Relaxed crystal structures

LuGe (Pnma), relaxed in r2SCAN:
{"group": "Pnma", "cell": {"a": 7.727, "b": 3.852, "c": 5.627}, "sites": [["Lu", "4c", 0.1798, 0.25, 0.1201], ["Ge", "4c", 0.044, 0.25, 0.6478]]}

LuW (Pm-3m), relaxed in r2SCAN:
{"group": "Pm-3m", "cell": {"a": 3.482}, "sites": [["Lu", "1a", 0, 0, 0], ["W", "1b", 0.5, 0.5, 0.5]]}

LuSi (Pnma), relaxed in r2SCAN:
{"group": "Pnma", "cell": {"a": 7.655, "b": 3.746, "c": 5.528}, "sites": [["Lu", "4c", 0.1789, 0.25, 0.1156], ["Si", "4c", 0.0396, 0.25, 0.6328]]}

LuW (Fd-3m), relaxed in r2SCAN:
{"group": "Fd-3m", "origin": 1, "cell": {"a": 6.805}, "sites": [["Lu", "8a", 0, 0, 0], ["W", "8b", 0.5, 0.5, 0.5]]}

LuB (Fm-3m), relaxed in r2SCAN:
{"group": "Fm-3m", "cell": {"a": 5.157}, "sites": [["Lu", "4a", 0, 0, 0], ["B", "4b", 0.5, 0.5, 0.5]]}

LuB (Fm-3m), no spin, relaxed in r2SCAN:
{"group": "Fm-3m", "cell": {"a": 5.146}, "sites": [["Lu", "4a", 0, 0, 0], ["B", "4b", 0.5, 0.5, 0.5]]}
